Relaxed point defects in ZrU3N4 (Cmmm)

Each is one defect in a periodic cell, named by the atoms that it adds and removes. Nearby atoms may have rearranged, and its site needn't be the most stable one. Unless it was free, the lattice is the bulk crystal's, which may come from another functional.

One N vacancy (N31U24Zr8, net moment 40.7 μB), relaxed in r2SCAN:
63
Lattice="0 -6.9351 -6.6997 9.5958 0 6.6997 19.1915 -13.8703 13.3994" pbc="T T T"
Zr 9.596 -13.863 0.002
U 4.804 -6.929 0
N 7.315 -6.946 -0.004
N 2.509 -3.462 0.001
Zr 4.793 -3.465 0.003
U 7.21 -8.656 1.675
U 11.982 -8.656 1.675
N 9.596 -8.543 1.675
U 7.197 -5.179 1.675
N 4.797 -5.069 1.675
N 4.79 -1.852 1.675
N 12.105 -10.397 3.349
Zr 14.389 -10.4 3.347
Zr 9.596 -6.999 3.42
N 7.315 -6.946 3.354
N 11.877 -6.946 3.354
N 7.077 -3.458 3.359
U 16.799 -19.073 5.032
U 16.784 -15.604 5.033
N 14.394 -12.01 5.025
N 14.394 -8.792 5.025
U 12.003 -8.669 5.033
N 9.596 -8.55 5.048
N 9.596 -5.332 5.034
U 7.203 -5.202 5.017
U 11.989 -5.202 5.017
U 7.188 -1.734 5.016
U 19.192 -17.318 6.702
N 16.902 -13.861 6.704
N 12.115 -10.393 6.691
Zr 14.399 -10.4 6.702
N 16.682 -10.397 6.7
N 11.885 -6.925 6.704
U 9.596 -3.474 6.69
N 19.192 -15.471 8.375
N 19.192 -12.25 8.375
U 16.787 -12.13 8.375
N 14.394 -12.004 8.375
N 14.402 -8.788 8.375
U 12.001 -8.662 8.375
U 12 -5.195 8.375
U 23.984 -20.799 10.049
U 19.192 -17.318 10.047
N 16.902 -13.861 10.045
Zr 19.192 -13.863 10.047
N 21.481 -13.861 10.045
Zr 14.399 -10.4 10.047
N 16.682 -10.397 10.049
U 14.399 -6.929 10.049
N 21.71 -17.328 10.059
U 19.192 -10.409 10.059
N 23.989 -18.945 11.724
N 23.989 -15.727 11.724
U 21.599 -15.604 11.716
N 19.192 -15.485 11.701
N 19.192 -12.267 11.716
U 21.584 -12.137 11.732
Zr 19.192 -13.934 13.329
N 26.268 -17.328 13.39
N 21.472 -13.881 13.395
U 23.984 -13.864 13.4
U 26.382 -15.597 15.074
U 21.591 -12.114 15.074
